Relaxed structures: C2/c ZnSiO3(110) on I-42d CuGaSe2(101)

2 cells of ZnSiO3(110) on 2 of CuGaSe2(101), with [1-10] along [11-1]; the film is strained by +4.3% and −2.3% in the plane and −0.7% along its normal. The learned potential PET-MAD placed the film on the substrate, for up to three pairs of terminations. DFT then relaxed up to 6 Å on each side of the interface, with the rest of the substrate held and the rest of the film rigid, and the same atoms of each slab alone.

The interface (20 Cu, 20 Ga, 72 O, 40 Se, 24 Si and 24 Zn atoms), relaxed in r2SCAN+rVV10:
200
Lattice="-2.7971 6.1885 0 -8.3915 -6.1885 0 0 0 57.6" pbc="T T F"
Se -9.774 -0.883 6.87
Se -4.179 -0.883 6.87
Se -7.077 -3.274 7.881
Se -4.28 2.914 7.881
Ga -8.784 0.838 8.058
Ga -3.19 0.838 8.058
Ga -5.606 -1.532 8.655
Ga -2.809 4.657 8.655
Se -6.907 0.423 9.434
Se -1.313 0.423 9.434
Cu -8.279 -3.852 9.874
Cu -5.482 2.336 9.874
Se -9.787 -2.083 10.571
Se -4.193 -2.083 10.571
Cu -8.424 -0.21 11.187
Cu -2.83 -0.21 11.187
Se -6.998 -4.522 11.805
Se -4.201 1.666 11.805
Ga -5.594 -2.662 12.446
Ga -2.797 3.527 12.446
Se -7.014 -0.798 13.07
Se -1.42 -0.798 13.07
Ga -8.392 -5.124 13.694
Ga -5.594 1.065 13.694
Se -6.993 2.938 14.337
Se -1.399 2.938 14.337
Cu -8.392 -1.397 14.941
Cu -2.797 -1.397 14.941
Se -9.768 0.466 15.565
Se -4.174 0.466 15.565
Cu -5.594 -3.859 16.189
Cu -2.797 2.329 16.189
Se -6.993 -2.006 16.793
Se -4.196 4.183 16.793
Ga -5.594 -0.133 17.436
Ga -2.797 6.055 17.436
Se -7.014 1.73 18.06
Se -1.42 1.73 18.06
Ga -8.392 -2.595 18.684
Ga -5.594 3.593 18.684
Se -9.79 -0.722 19.327
Se -4.196 -0.722 19.327
Cu -8.392 1.131 19.931
Cu -2.797 1.131 19.931
Se -6.971 -3.194 20.555
Se -4.174 2.994 20.555
Cu -5.594 -1.331 21.179
Cu -2.797 4.858 21.179
Se -6.993 0.523 21.784
Se -1.399 0.523 21.784
Ga -8.392 -3.793 22.427
Ga -5.594 2.396 22.427
Se -9.812 -1.93 23.05
Se -4.217 -1.93 23.05
Ga -8.392 -0.066 23.674
Ga -2.797 -0.066 23.674
Se -6.993 -4.382 24.317
Se -4.196 1.806 24.317
Cu -5.594 -2.529 24.922
Cu -2.797 3.66 24.922
Se -6.971 -0.665 25.546
Se -1.377 -0.665 25.546
Cu -5.603 1.187 26.14
Cu -8.38 -4.997 26.198
Se -1.416 3.034 26.765
Se -6.953 3.067 26.751
Ga -8.374 -1.305 27.409
Ga -2.807 -1.23 27.428
Se -4.345 0.537 28.043
Se -9.671 0.661 28.011
Ga -5.537 -3.596 28.658
Ga -2.821 2.349 28.655
Se -4.07 4.385 29.233
Se -6.996 -1.807 29.352
Cu -0.256 0.416 29.423
Cu -5.583 0.079 30.063
Cu -8.593 -3.218 30.274
Se -1.91 1.455 30.62
Se -7.098 1.997 30.673
Cu -5.748 3.901 30.774
O -4.75 0.411 31.901
O -8.876 -2.391 32.153
Zn -5.205 2.189 32.514
O -2.885 -1.415 32.611
O -7.157 -4.579 32.676
Zn -9.503 -0.677 32.8
Zn -8.058 1.805 33.024
Si -4.116 -0.465 33.083
Si -8.282 -3.501 33.175
O -3.595 2.922 33.308
O -7.738 -0.118 33.351
O -5.325 -1.311 33.796
O -1.134 1.836 33.837
Zn -4.166 4.714 33.772
O -6.446 2.263 34.103
O -10.79 -0.868 34.248
O -3.44 0.511 34.24
Si -6.88 -1.102 34.3
Si -2.697 1.978 34.275
O -7.591 -2.578 34.367
O -2.723 -1.939 35.591
Si -6.38 2.806 35.624
O -7.009 -5.038 35.675
Si -10.616 -0.253 35.744
O -6.843 -0.531 35.81
O -2.676 2.539 35.792
O -5.127 -3.134 36.124
O -0.989 0.007 36.196
Zn -9.392 -3.235 36.644
Zn -5.211 -0.124 36.657
Si -6.367 -3.998 36.77
O -9.851 -1.214 36.822
Si -2.195 -0.915 36.799
O -5.609 1.902 36.751
O -7.577 -3.04 37.268
O -3.417 0.018 37.27
Zn -7.92 -0.929 37.494
Zn -3.724 2.165 37.494
O -8.481 1.25 37.934
O -4.286 4.344 37.934
O -6.148 -0.535 38.403
O -1.952 2.559 38.403
Zn -6.708 1.647 38.84
Zn -2.512 4.741 38.84
O -8.43 -5.537 39.06
O -4.234 -2.443 39.06
O -8.987 -1.183 39.49
O -4.791 1.911 39.49
Si -5.431 -1.462 39.551
Si -1.236 1.632 39.551
Zn -9.408 0.825 39.679
Zn -5.213 3.919 39.679
O -6.656 -2.306 40.235
O -2.46 0.788 40.235
Si -8.238 -2.09 40.633
Si -4.042 1.004 40.633
O -7.753 1.2 40.592
O -3.558 4.294 40.592
O -8.983 -3.539 40.658
O -4.787 -0.445 40.658
O -8.446 -6.027 42.062
O -4.25 -2.932 42.062
O -8.276 -1.482 42.128
O -4.08 1.612 42.128
Si -7.793 1.807 42.087
Si -3.598 4.901 42.087
O -6.578 -4.166 42.481
O -2.383 -1.072 42.481
Zn -6.623 -1.108 43.043
Zn -2.428 1.986 43.043
Si -7.802 -5.009 43.167
Si -3.606 -1.915 43.167
O -7.047 0.898 43.23
O -2.851 3.993 43.23
O -8.998 -4.027 43.657
O -4.803 -0.933 43.657
Zn -9.323 -1.926 43.877
Zn -5.127 1.168 43.877
O -9.884 0.252 44.318
O -5.689 3.347 44.318
O -7.551 -1.532 44.787
O -3.355 1.562 44.787
Zn -8.111 0.649 45.223
Zn -3.915 3.744 45.223
O -5.637 -3.44 45.443
O -1.442 -0.346 45.443
Si -6.857 -2.493 45.915
Si -2.661 0.602 45.915
O -6.199 0.905 45.933
O -2.004 3.999 45.933
Zn -10.826 -0.154 46.085
Zn -6.63 2.94 46.085
O -8.081 -3.398 46.519
O -3.885 -0.303 46.519
O -9.18 0.273 46.918
O -4.984 3.368 46.918
Si -9.626 -3.14 47.017
Si -5.431 -0.046 47.017
O -6.282 -1.46 47.077
O -2.086 1.635 47.077
O -5.658 -3.893 48.48
O -9.434 -2.571 48.523
O -1.462 -0.799 48.48
O -5.238 0.523 48.523
Si -9.139 0.805 48.453
Si -4.944 3.899 48.453
O -7.889 -5.245 48.953
O -3.693 -2.151 48.953
Zn -7.653 -2.038 49.095
Zn -3.457 1.057 49.095
O -8.21 -0.182 49.34
O -4.015 2.912 49.34
Si -4.914 -2.99 49.692
Si -0.719 0.104 49.692
Zn -6.535 0.533 50
Zn -2.339 3.627 50
O -6.072 -1.914 50.115
O -1.876 1.18 50.115
O -7.071 2.175 50.735
O -2.875 5.269 50.735

The strained slab of C2/c ZnSiO3(110) alone (72 O, 24 Si and 24 Zn atoms), relaxed in r2SCAN+rVV10:
120
Lattice="-2.7971 6.1885 0 -8.3915 -6.1885 0 0 0 32" pbc="T T F"
O -8.988 -2.487 6.627
O -4.793 0.607 6.626
O -7.188 -4.58 7.262
O -2.992 -1.486 7.263
Zn -9.515 -0.84 7.353
Zn -5.319 2.254 7.353
Si -8.353 -3.509 7.676
Si -4.157 -0.415 7.676
O -7.841 -0.125 8.014
O -3.645 2.969 8.014
Zn -8.402 1.721 8.279
Zn -4.206 4.815 8.279
O -5.378 -1.263 8.407
O -1.182 1.831 8.407
O -6.623 2.272 8.83
O -2.427 5.366 8.831
O -7.626 -2.598 8.896
Si -6.922 -1.114 8.909
O -3.43 0.496 8.896
Si -2.727 1.979 8.908
O -6.971 -5.029 10.272
O -2.775 -1.935 10.272
Si -10.629 -0.249 10.337
Si -6.433 2.845 10.337
O -6.88 -0.574 10.439
O -2.685 2.52 10.439
O -5.184 -3.083 10.833
O -0.988 0.011 10.833
Zn -9.431 -3.232 11.274
Zn -5.236 -0.138 11.274
Si -6.406 -3.994 11.439
O -9.858 -1.199 11.421
Si -2.21 -0.899 11.439
O -5.662 1.895 11.421
O -7.634 -3.064 11.916
O -3.438 0.03 11.916
Zn -7.944 -0.932 12.134
Zn -3.748 2.162 12.134
O -8.505 1.246 12.574
O -4.31 4.341 12.574
O -6.172 -0.538 13.043
O -1.976 2.556 13.043
Zn -6.732 1.643 13.48
Zn -2.536 4.738 13.48
O -8.454 -5.54 13.7
O -4.258 -2.446 13.7
O -9.011 -1.186 14.131
O -4.815 1.908 14.131
Si -5.455 -1.465 14.191
Si -1.26 1.629 14.191
Zn -9.432 0.822 14.32
Zn -5.237 3.916 14.32
O -6.68 -2.309 14.875
O -2.484 0.785 14.875
O -7.777 1.196 15.232
O -3.582 4.291 15.232
O -9.007 -3.542 15.298
Si -8.262 -2.093 15.273
O -4.812 -0.448 15.298
Si -4.066 1.001 15.273
O -4.275 -2.935 16.702
O -0.079 0.159 16.702
Si -7.818 1.804 16.727
Si -3.622 4.898 16.727
O -8.3 -1.485 16.768
O -4.104 1.609 16.768
O -6.602 -4.169 17.122
O -2.407 -1.075 17.122
Zn -6.648 -1.111 17.683
Zn -2.452 1.983 17.683
Si -7.826 -5.012 17.808
Si -3.63 -1.918 17.808
O -7.071 0.895 17.87
O -2.875 3.99 17.87
O -9.022 -4.03 18.297
O -4.827 -0.936 18.297
Zn -9.347 -1.929 18.517
Zn -5.152 1.165 18.517
O -9.909 0.249 18.958
O -5.713 3.344 18.958
O -7.575 -1.535 19.427
O -3.379 1.559 19.427
Zn -8.135 0.646 19.863
Zn -3.939 3.74 19.863
O -5.662 -3.443 20.084
O -1.466 -0.349 20.084
Si -6.881 -2.496 20.555
Si -2.685 0.599 20.555
O -6.223 0.902 20.573
O -2.028 3.996 20.573
Zn -10.85 -0.157 20.725
Zn -6.654 2.937 20.725
O -8.105 -3.401 21.159
O -3.909 -0.307 21.159
O -9.204 0.27 21.558
O -5.008 3.365 21.558
Si -9.65 -3.143 21.657
O -6.306 -1.463 21.717
Si -5.455 -0.049 21.657
O -2.11 1.631 21.717
O -5.682 -3.897 23.12
O -1.486 -0.802 23.12
Si -9.163 0.802 23.093
Si -4.968 3.896 23.093
O -9.458 -2.575 23.163
O -5.262 0.52 23.163
O -7.913 -5.248 23.593
O -3.717 -2.154 23.593
Zn -7.677 -2.041 23.735
Zn -3.481 1.054 23.735
O -8.235 -0.185 23.98
O -4.039 2.909 23.98
Si -4.938 -2.993 24.332
Si -0.743 0.101 24.332
Zn -6.559 0.53 24.64
Zn -2.363 3.624 24.64
O -6.096 -1.917 24.755
O -1.9 1.177 24.755
O -7.095 2.172 25.375
O -2.9 5.266 25.375

The interface (20 Cu, 20 Ga, 72 O, 40 Se, 24 Si and 24 Zn atoms), relaxed in r2SCAN+rVV10:
200
Lattice="-2.7971 6.1885 0 -8.3915 -6.1885 0 0 0 57.6" pbc="T T F"
Se -7.374 1.667 6.821
Se -1.78 1.667 6.821
Cu -8.472 -5.806 7.512
Cu -5.675 0.382 7.512
Cu -8.714 -3.24 8.107
Cu -5.917 2.949 8.107
Se -9.686 -0.962 8.404
Se -4.092 -0.962 8.404
Ga -8.307 1.01 8.913
Ga -2.712 1.01 8.913
Se -6.971 -3.348 9.658
Se -4.174 2.841 9.658
Ga -5.59 -1.436 10.254
Ga -2.793 4.752 10.254
Se -6.996 0.419 10.893
Se -1.402 0.419 10.893
Cu -8.397 -3.923 11.496
Cu -5.6 2.265 11.496
Se -9.768 -2.063 12.12
Se -4.174 -2.063 12.12
Cu -8.392 -0.199 12.744
Cu -2.797 -0.199 12.744
Se -6.993 -4.535 13.348
Se -4.196 1.654 13.348
Ga -5.594 -2.662 13.991
Ga -2.797 3.527 13.991
Se -7.014 -0.798 14.615
Se -1.42 -0.798 14.615
Ga -8.392 -5.124 15.239
Ga -5.594 1.065 15.239
Se -6.993 2.938 15.882
Se -1.399 2.938 15.882
Cu -8.392 -1.397 16.486
Cu -2.797 -1.397 16.486
Se -9.768 0.466 17.11
Se -4.174 0.466 17.11
Cu -5.594 -3.859 17.734
Cu -2.797 2.329 17.734
Se -6.993 -2.006 18.338
Se -4.196 4.183 18.338
Ga -5.594 -0.133 18.981
Ga -2.797 6.055 18.981
Se -7.014 1.73 19.605
Se -1.42 1.73 19.605
Ga -8.392 -2.595 20.229
Ga -5.594 3.593 20.229
Se -9.79 -0.722 20.872
Se -4.196 -0.722 20.872
Cu -8.392 1.131 21.477
Cu -2.797 1.131 21.477
Se -6.971 -3.194 22.1
Se -4.174 2.994 22.1
Cu -5.594 -1.331 22.724
Cu -2.797 4.858 22.724
Se -6.993 0.523 23.329
Se -1.399 0.523 23.329
Ga -8.392 -3.793 23.972
Ga -5.594 2.396 23.972
Se -9.812 -1.93 24.595
Se -4.217 -1.93 24.595
Ga -8.392 -0.066 25.219
Ga -2.797 -0.066 25.219
Se -7.004 -4.406 25.862
Se -4.215 1.789 25.889
Cu -5.638 -2.535 26.441
Cu -2.79 3.629 26.5
Se -6.986 -0.655 27.095
Se -1.353 -0.648 27.074
Cu -8.246 -5.079 27.818
Cu -5.545 1.152 27.83
Se -9.623 -3.122 28.236
Se -7.053 2.994 28.269
Ga -2.806 -1.346 28.882
Ga -8.525 -1.003 28.935
Ga -3.203 2.491 29.384
Se -4.218 0.404 29.696
Se -9.872 0.701 29.863
Ga -5.647 -3.56 30.213
Se -4.273 4.057 30.643
Se -7.168 -1.752 30.797
O -4.773 -3.206 31.82
O -0.8 0.232 32.16
Zn -5.532 -0.966 32.447
O -10.134 -1.929 32.677
O -5.854 1.075 32.704
Zn -1.301 1.933 32.8
Si -7.043 2.109 33.074
Si -2.91 5.337 33.126
Zn -8.313 -1.777 33.24
O -3.796 -0.662 33.275
O -7.944 -3.69 33.392
O -8.319 1.333 33.745
Zn -4.294 1.171 33.777
O -4.117 4.456 33.844
Si -2.894 -1.591 34.25
O -6.651 -1.303 34.154
O -6.404 3.116 34.21
Si -7.062 -4.68 34.304
O -10.562 0.035 34.337
O -2.569 1.772 34.278
O -5.711 0.688 35.633
O -9.967 -2.411 35.692
Si -6.566 -0.748 35.669
O -7.003 -4.128 35.821
O -2.884 -1.03 35.777
Si -2.402 2.383 35.771
O -8.114 -0.488 36.162
O -3.962 2.644 36.226
Zn -1.204 -0.614 36.632
Zn -5.387 -3.688 36.673
O -5.804 -1.663 36.792
Si -9.351 -1.364 36.796
O -1.64 1.413 36.842
Si -5.171 1.719 36.821
O -10.576 -0.42 37.28
O -6.393 2.655 37.292
Zn -8.099 -4.492 37.508
Zn -3.904 -1.398 37.508
O -8.661 -2.314 37.949
O -4.465 0.78 37.949
O -6.327 -4.098 38.418
O -2.131 -1.004 38.418
Zn -6.887 -1.917 38.855
Zn -2.691 1.177 38.855
O -7.211 0.182 39.075
O -3.015 3.277 39.075
O -4.971 -1.652 39.505
O -0.775 1.442 39.505
Si -8.408 1.163 39.566
Si -4.212 4.257 39.566
Zn -9.588 -2.738 39.694
Zn -5.392 0.356 39.694
O -9.632 0.319 40.249
O -5.437 3.413 40.249
Si -8.417 -5.653 40.647
Si -4.221 -2.559 40.647
O -7.933 -2.364 40.606
O -3.737 0.73 40.606
O -7.764 2.18 40.672
O -3.568 5.274 40.672
O -8.455 -5.046 42.143
O -4.26 -1.952 42.143
Si -7.973 -1.756 42.101
O -7.227 -0.307 42.077
Si -3.777 1.338 42.101
O -3.031 2.787 42.077
O -9.555 -1.541 42.496
O -5.359 1.554 42.496
Zn -6.803 -4.671 43.057
Zn -2.607 -1.577 43.057
O -7.226 -2.665 43.245
O -3.031 0.429 43.245
Si -6.583 0.71 43.182
Si -2.387 3.805 43.182
O -7.779 1.692 43.672
O -3.583 4.787 43.672
Zn -5.307 -2.395 43.892
Zn -1.111 0.699 43.892
O -5.868 -0.217 44.332
O -1.672 2.877 44.332
O -7.73 -5.095 44.801
O -3.534 -2.001 44.801
Zn -8.29 -2.914 45.238
Zn -4.095 0.18 45.238
O -8.614 -0.815 45.458
O -4.418 2.279 45.458
O -6.379 -2.659 45.947
Si -9.833 0.132 45.93
O -2.183 0.436 45.947
Si -5.638 3.227 45.93
Zn -6.809 -0.623 46.1
Zn -2.614 2.471 46.1
O -6.861 2.322 46.534
O -2.666 5.416 46.534
O -9.359 -3.29 46.933
O -5.163 -0.196 46.933
Si -5.61 -3.609 47.031
Si -1.414 -0.515 47.031
O -9.258 1.165 47.091
O -5.062 4.26 47.091
O -5.417 -3.041 48.538
Si -9.319 -2.759 48.468
O -8.634 -1.268 48.494
O -1.222 0.054 48.538
Si -5.123 0.336 48.468
O -4.439 1.826 48.494
O -6.67 0.474 48.968
O -2.474 3.568 48.968
Zn -7.832 -5.601 49.109
Zn -3.637 -2.507 49.109
O -8.39 -3.746 49.354
O -4.194 -0.651 49.354
Si -7.891 -0.365 49.707
Si -3.695 2.729 49.707
Zn -6.714 -3.03 50.015
Zn -2.518 0.064 50.015
O -9.048 0.711 50.13
O -4.853 3.805 50.13
O -7.25 -1.389 50.75
O -3.055 1.706 50.75
